Relaxed crystal structures

Ba2GdUO6 (Fm-3m), relaxed in r2SCAN+U:
{"group": "Fm-3m", "cell": {"a": 8.81}, "sites": [["Ba", "8c", 0.25, 0.25, 0.25], ["Gd", "4a", 0, 0, 0], ["U", "4b", 0.5, 0.5, 0.5], ["O", "24e", 0.2567, 0, 0]]}

Ba2CoUO6 (Fm-3m), relaxed in r2SCAN+U:
{"group": "Fm-3m", "cell": {"a": 8.395}, "sites": [["Ba", "8c", 0.25, 0.25, 0.25], ["Co", "4a", 0, 0, 0], ["U", "4b", 0.5, 0.5, 0.5], ["O", "24e", 0.252, 0, 0]]}

Ba2GaUO6 (Fm-3m), relaxed in r2SCAN+U:
{"group": "Fm-3m", "cell": {"a": 8.33}, "sites": [["Ba", "8c", 0.25, 0.25, 0.25], ["Ga", "4a", 0, 0, 0], ["U", "4b", 0.5, 0.5, 0.5], ["O", "24e", 0.2421, 0, 0]]}

Ba2AlUO6 (Fm-3m), relaxed in r2SCAN+U:
{"group": "Fm-3m", "cell": {"a": 8.235}, "sites": [["Ba", "8c", 0.25, 0.25, 0.25], ["Al", "4a", 0, 0, 0], ["U", "4b", 0.5, 0.5, 0.5], ["O", "24e", 0.2378, 0, 0]]}

Ba2BeUO6 (Fm-3m), relaxed in r2SCAN+U:
{"group": "Fm-3m", "cell": {"a": 8.146}, "sites": [["Ba", "8c", 0.25, 0.25, 0.25], ["Be", "4a", 0, 0, 0], ["U", "4b", 0.5, 0.5, 0.5], ["O", "24e", 0.2429, 0, 0]]}
